Relaxed crystal structures

TiV2Ge3Sb3 (P4/nmm), relaxed in r2SCAN:
{"group": "P4/nmm", "origin": 2, "cell": {"a": 3.657, "c": 23.976}, "sites": [["Ge", "2a", 0.75, 0.25, 0], ["Ge", "4f", 0.75, 0.25, 0.3356], ["V", "2c", 0.25, 0.25, 0.0796], ["V", "2c", 0.25, 0.25, 0.4166], ["Ti", "2c", 0.25, 0.25, 0.7485], ["Sb", "2c", 0.25, 0.25, 0.8746], ["Sb", "2c", 0.25, 0.25, 0.2039], ["Sb", "2c", 0.25, 0.25, 0.5384]]}

Zr2VGe3Sb3 (P4/nmm), relaxed in r2SCAN:
{"group": "P4/nmm", "origin": 2, "cell": {"a": 3.762, "c": 25.311}, "sites": [["Ge", "2a", 0.75, 0.25, 0], ["Ge", "4f", 0.75, 0.25, 0.3463], ["Zr", "2c", 0.25, 0.25, 0.0861], ["V", "2c", 0.25, 0.25, 0.422], ["Zr", "2c", 0.25, 0.25, 0.7392], ["Sb", "2c", 0.25, 0.25, 0.8648], ["Sb", "2c", 0.25, 0.25, 0.2106], ["Sb", "2c", 0.25, 0.25, 0.5356]]}

Zr3Ge2Sb4 (P4/nmm), no spin, relaxed in r2SCAN:
{"group": "P4/nmm", "origin": 2, "cell": {"a": 3.937, "c": 25.989}, "sites": [["Sb", "2a", 0.75, 0.25, 0], ["Ge", "4f", 0.75, 0.25, 0.3354], ["Zr", "2c", 0.25, 0.25, 0.0895], ["Zr", "2c", 0.25, 0.25, 0.4179], ["Zr", "2c", 0.25, 0.25, 0.7475], ["Sb", "2c", 0.25, 0.25, 0.8667], ["Sb", "2c", 0.25, 0.25, 0.2099], ["Sb", "2c", 0.25, 0.25, 0.5381]]}
